Relaxed surfaces of ISbGeSn4 (Fdd2)

Miller indices refer to the conventional cell with roughly a = 6.6 Å, b = 12.7 Å, c = 22.0 Å. A slab's termination, or an adsorbate's site, needn't be the most stable one. Unless it was free, the lattice is the bulk crystal's, which may come from another functional.

A (011) slab (4 Ge, 4 I, 4 Sb and 16 Sn atoms), relaxed in r2SCAN with the first 10 atoms held:
28
Lattice="6.5945 0 0 0 12.7308 0 0 0 25.3093" pbc="T T F"
Sn 4.526 3.983 11.207
Sn 0.42 10.348 11.207
Sb 0 2.056 11.455
Sb 4.946 8.422 11.455
I 1.649 6.346 12.655
I 3.297 12.711 12.655
Ge 4.946 4.306 13.833
Ge 0 10.671 13.833
Sn 0.311 2.546 14.27
Sn 4.635 8.912 14.27
I 6.453 10.151 7.52
Ge 1.834 1.102 8.108
Ge 3.054 7.38 8.1
Sn 3.564 12.217 9.272
Sn 6.419 12.494 9.456
Sn 1.39 5.928 9.609
Sn 5.123 6.276 9.612
Sn 2.822 9.471 9.855
Sn 2.107 3.136 9.959
Sn 2.868 3.391 15.205
Sn 2.007 9.576 15.22
Sn 6.381 0.014 15.447
Sn 5.165 6.383 15.476
Sn 3.588 0.607 15.664
Sn 1.147 7.128 16.504
Sb 1.856 11.713 17.179
Sb 3.209 5.328 17.34
I 0.145 8.181 18.886

A (010) slab (4 Ge, 4 I, 4 Sb and 16 Sn atoms), relaxed in r2SCAN with the first 14 atoms held:
28
Lattice="6.5945 0 0 3.2973 11.0231 0 0 0 25.3321" pbc="T T F"
Sn 5.366 4.167 10.324
Sn 4.635 6.902 10.572
Sb 3.297 2.375 11.074
Ge 6.595 8.645 11.074
I 3.297 11 11.074
Sn 8.554 6.902 11.576
Sn 7.823 4.167 11.823
Sn 6.175 9.679 13.509
Sn 3.608 1.391 13.756
Ge 1.649 3.133 14.258
I 4.946 5.489 14.258
Sb 8.243 7.887 14.258
Sn 6.283 1.391 14.76
Sn 3.717 9.679 15.008
Ge 5.113 3.417 7.674
Sb 4.743 7.751 7.768
Sn 6.915 1.573 8.151
Sn 9.511 9.81 8.261
Sn 3.157 1.523 8.374
I 8.153 5.591 8.366
Sn 6.703 9.681 8.655
Sn 1.757 4.169 16.678
I 3.207 0.079 16.967
Sn 8.103 7.035 16.958
Sn 4.565 4.299 17.071
Sn 5.267 7.085 17.181
Sb 6.392 2.239 17.564
Ge 3.465 8.929 17.658

A (011) slab (4 Ge, 4 I, 4 Sb and 16 Sn atoms), relaxed in r2SCAN with the first 12 atoms held:
28
Lattice="6.5945 0 0 0 12.7308 0 0 0 24.1309" pbc="T T F"
Sn 1.229 0.797 10.029
Sn 3.717 7.162 10.029
Sb 1.649 5.236 10.277
Sb 3.297 11.601 10.277
I 4.946 3.159 11.476
I 0 9.525 11.476
Ge 1.649 1.12 12.655
Ge 3.297 7.485 12.655
Sn 1.338 5.725 13.091
Sn 3.608 12.091 13.091
Sn 5.257 6.228 13.961
Sn 6.283 12.593 13.961
Ge 6.332 4.199 6.953
Ge 5.209 10.564 6.953
Sn 1.827 3.089 8.435
Sn 3.119 9.454 8.435
Sn 4.691 2.732 8.478
Sn 0.255 9.097 8.478
Sn 6.131 6.298 8.744
Sn 5.409 12.663 8.744
Sn 1.817 3.168 14.314
Sn 3.129 9.533 14.314
Sn 4.438 3.779 15.262
Sn 0.508 10.144 15.262
Sb 6.465 1.94 16.066
Sb 5.075 8.306 16.066
I 3.447 4.874 17.623
I 1.499 11.24 17.623

A (013) slab (8 Ge, 8 I, 8 Sb and 32 Sn atoms), relaxed in r2SCAN with the first 24 atoms held:
56
Lattice="6.5945 0 0 0 22.0587 0 0 0 26.076" pbc="T T F"
Sn 5.366 6.942 10.644
Sn 2.878 17.971 10.644
Sn 1.229 8.24 11.393
Sn 0.42 19.269 11.393
I 4.946 11.01 11.465
I 3.297 22.039 11.465
Sn 0.311 3.01 11.581
Sn 1.338 14.04 11.581
Sn 2.986 3.88 12.083
Sn 5.257 14.909 12.083
Sb 3.297 6.695 12.571
Sb 4.946 17.725 12.571
Ge 1.649 9.832 13.505
Ge 0 20.862 13.505
Sn 6.175 1.429 13.827
Sn 2.068 12.459 13.827
Sn 3.717 2.727 14.576
I 0 5.497 14.648
Sn 4.526 13.757 14.576
I 1.649 16.526 14.648
Sn 3.608 8.527 14.764
Sn 4.635 19.556 14.764
Sn 6.283 9.397 15.265
Sn 1.96 20.426 15.265
Ge 6.135 9.749 7.06
Ge 2.108 20.778 7.06
I 2.993 6.152 7.229
I 5.25 17.181 7.229
Sn 4.873 2.99 7.848
Sn 3.371 14.019 7.848
Sn 4.27 8.415 8.433
Sn 3.974 19.444 8.433
Sn 2.933 0.849 8.569
Sn 5.31 11.879 8.569
Sn 1.628 9.49 8.871
Sn 0.021 20.519 8.871
Sb 0.215 1.298 9.294
Sb 1.433 12.327 9.294
Ge 4.965 4.282 10.272
Ge 3.278 15.311 10.272
Sb 1.666 1.196 15.801
Sb 6.578 12.226 15.801
Ge 3.526 4.175 16.795
Ge 4.718 15.204 16.795
Sn 3.245 6.824 17.008
Sn 4.998 17.853 17.008
Sn 6.094 4.498 17.444
Sn 2.149 15.527 17.444
Sn 0.767 8.142 17.605
Sn 0.882 19.171 17.605
Sn 1.732 2.749 18.301
Sn 6.512 13.779 18.301
Sb 5.328 6.807 19.008
I 1.853 10.285 19.04
Sb 2.915 17.837 19.008
I 6.391 21.314 19.04

A (012) slab (6 Ge, 6 I, 6 Sb and 24 Sn atoms), relaxed in r2SCAN with the first 15 atoms held:
42
Lattice="6.5945 0 0 3.2973 16.8454 0 0 0 27.3562" pbc="T T F"
I 3.297 2.382 11.61
Sb 8.243 14.782 11.881
Sn 5.366 9.373 12.119
Sn 6.906 5.336 12.296
Sn 2.986 6.095 12.954
Sn 7.823 10.507 13.1
Ge 6.595 0.841 13.392
I 4.946 13.213 13.694
Sb 3.297 8.767 13.965
Sn 6.175 3.359 14.203
Sn 7.932 16.166 14.38
Sn 1.96 0.08 15.038
Sn 3.717 4.492 15.184
Ge 8.243 11.671 15.475
I 6.595 7.198 15.778
Ge 1.981 2.033 7.074
Sn 3.695 0.643 8.466
Sn 4.891 6.063 8.616
Sn 6.488 1.391 8.787
Sn 2.915 3.843 8.937
Ge 6.3 12.739 9.038
Sb 6.772 4.101 9.708
I 8.283 8.994 9.718
Sn 6.123 15.269 10.115
Sn 8.35 11.992 10.747
Sn 4.618 11.869 10.912
Sn 3.713 16.554 11.021
Ge 4.949 6.844 11.244
Sb 1.656 2.762 16.109
Sn 8.422 14.162 16.34
Sn 3.683 10.186 16.428
Sn 4.395 15.127 17.106
Sn 6.26 11.216 17.17
Ge 3.49 5.558 17.624
Sn 6.061 5.74 18.332
Sn 3.205 8.131 18.327
Sb 6.504 13.799 18.471
Sn 1.709 3.866 18.846
I 0.084 0.112 18.962
Sn 7.313 9.375 19.115
Sb 5.318 7.746 20.264
I 8.406 11.142 20.966
